Relaxed structures from a DFT study of interstitial O in amorphous In-Ga oxide (In:Ga = 1:2)

They can include metastable forms and reference structures, such as a clean host or a free molecule. Learned potentials proposed many of the starting structures, and made any amorphous part.

A periodic cell (Ga48In24O109, charge -2), relaxed in HSE06:
181
Lattice="13.0655 0 0 0 13.0655 0 0 0 13.0655" pbc="T T T"
O 11.904 0.27 0.007
O 4.33 7.635 0.15
O 7.443 9.147 0.258
Ga 1.857 10.113 0.412
O 12.193 8.109 0.533
Ga 7.665 2.221 0.65
O 7.815 4.033 0.574
O 3.672 2.587 0.667
O 1.212 0.788 0.939
O 9.459 1.83 0.932
O 11.689 5.304 1.085
O 2.673 5.849 1.066
O 6.915 6.737 1.203
O 5.293 4.786 1.29
Ga 0.716 5.249 1.259
O 11.299 11.01 1.284
In 3.326 0.552 1.376
O 7.873 12.154 1.403
Ga 12.781 12.329 1.434
Ga 3.542 4.173 1.663
O 2.046 8.79 1.69
O 11.837 2.548 1.798
Ga 3.338 7.471 1.803
O 1.273 11.309 1.785
O 1.566 3.799 1.969
Ga 7.186 5.093 1.995
Ga 7.272 8.461 2.037
O 5.602 9.447 2.04
Ga 9.514 11.292 2.027
O 6.633 1.757 2.191
Ga 12.577 8.008 2.344
O 4.957 12.41 2.346
Ga 10.561 1.415 2.447
O 8.941 9.653 2.503
O 0.529 6.513 2.637
Ga 6.718 12.992 2.639
In 0.674 2.118 2.705
Ga 10.77 5.616 2.695
O 9.026 5.229 2.773
O 12.618 0.192 3.009
O 10.926 7.466 2.998
O 10.05 12.755 2.983
Ga 4.823 10.673 3.116
O 2.564 0.989 3.284
O 4.157 6.916 3.277
Ga 1.575 10.311 3.33
O 4.07 3.543 3.428
Ga 5.808 2.88 3.489
O 0.011 9.319 3.5
O 7.8 7.688 3.643
O 6.815 4.36 3.683
Ga 9.517 8.409 3.888
O 11.762 4.759 3.991
O 3.255 10.223 3.991
O 10.155 2.036 4.181
O 7.589 12.695 4.204
In 0.5 5.808 4.589
O 12.835 2.128 4.693
In 8.233 5.672 4.68
Ga 13.064 0.204 4.817
O 5.485 1.626 4.843
O 5.583 10.951 4.763
O 1.606 4.13 4.866
O 0.877 11.412 4.856
In 9.534 0.233 4.968
Ga 3.91 7.016 5.03
O 10.248 9.747 5
In 3.422 0.838 5.121
Ga 11.15 3.383 5.056
Ga 3.391 4.058 5.075
In 12.152 10.333 5.088
O 2.076 7.155 5.286
O 9.594 7.113 5.388
Ga 7.136 11.486 5.575
O 9.508 4.26 5.756
O 11.641 12.479 5.829
O 4.364 5.371 5.921
O 1.398 0.619 6.013
O 4.869 8.254 5.986
O 7.494 9.652 6.099
O 6.948 6.328 6.199
O 12.531 6.489 6.246
In 4.231 10.22 6.165
O 3.225 2.633 6.309
O 8.946 11.874 6.331
Ga 6.47 1.62 6.41
O 8.367 1.545 6.515
In 0.924 2.755 6.468
Ga 6.623 8.088 6.548
O 3.708 12.361 6.534
Ga 10.726 6.796 6.717
O 11.989 3.51 6.768
O 6.785 3.56 6.83
O 12.933 9.427 6.773
In 9.338 9.866 6.935
O 6.564 12.693 6.921
Ga 8.634 3.353 7.037
In 1.401 7.972 7.018
In 1.677 11.754 6.952
Ga 5.853 5.145 7.144
O 2.502 9.817 7.327
O 1.374 4.699 7.567
O 10.397 8.286 7.801
Ga 11.635 12.39 7.773
O 5.348 1.485 7.859
Ga 12.752 5.37 7.912
Ga 4.989 12.615 8.032
Ga 3.868 2.486 8.119
O 10.908 5.651 8.139
O 5.073 10.689 8.099
In 8.456 13.021 8.078
O 10.818 10.763 8.219
O 10.526 0.668 8.255
O 3.004 7.27 8.348
Ga 11.933 9.181 8.279
O 6.892 8.249 8.369
O 0.257 12.052 8.366
O 0.335 1.965 8.455
In 11.462 2.594 8.635
O 4.14 4.256 8.559
Ga 2.676 5.455 8.644
O 0.158 7.2 8.587
O 9.47 3.259 8.692
O 2.982 1.043 8.763
O 6.356 5.663 8.849
O 8.232 11.106 8.987
In 3.186 9.083 9.495
In 6.51 10.002 9.516
O 7.715 1.122 9.64
Ga 1.51 1.385 9.704
O 12.331 4.338 9.692
Ga 7.457 7.047 9.694
O 12.693 9.41 9.91
O 5.317 12.71 9.896
Ga 10.763 5.597 10.012
O 9.002 6.144 10.1
O 2.462 10.957 10.088
Ga 8.771 2.504 10.239
O 1.841 5.374 10.256
In 9.765 10.698 10.317
In 5.662 4.495 10.388
Ga 0.277 7.697 10.367
In 0.397 11.329 10.435
O 8.053 8.784 10.57
O 11.403 11.983 10.597
Ga 6.17 1.104 10.655
O 4.978 2.498 10.735
O 4.874 9.403 10.677
O 0.881 0.244 10.978
O 2.038 2.703 10.995
O 7.559 3.618 10.961
O 11.825 6.861 11.005
Ga 0.643 4.152 11.07
O 1.921 8.084 11.084
O 10.238 1.859 11.179
In 4.03 11.728 11.266
O 6.671 6.328 11.472
Ga 10.602 0.118 11.742
O 10.459 4.711 11.79
O 4.331 5.192 11.804
O 9.077 12.134 11.836
Ga 3.588 2.244 11.935
O 10.292 9.521 11.939
In 8.43 5.289 12.03
In 2.631 6.334 11.993
O 6.093 11.305 12.047
O 12.775 2.843 12.072
Ga 8.741 8.486 12.257
O 3.683 0.414 12.351
O 6.958 1.027 12.419
Ga 0.385 1.209 12.448
O 0.686 5.442 12.486
O 0.337 10.475 12.458
Ga 7.463 12.277 12.678
Ga 11.303 6.53 12.768
O 9.496 6.959 12.915
In 5.373 9.489 12.9
In 10.963 3.131 13.041
Ga 11.745 9.81 12.996
O 3.513 10.614 12.988
Ga 5.51 6.144 13.055
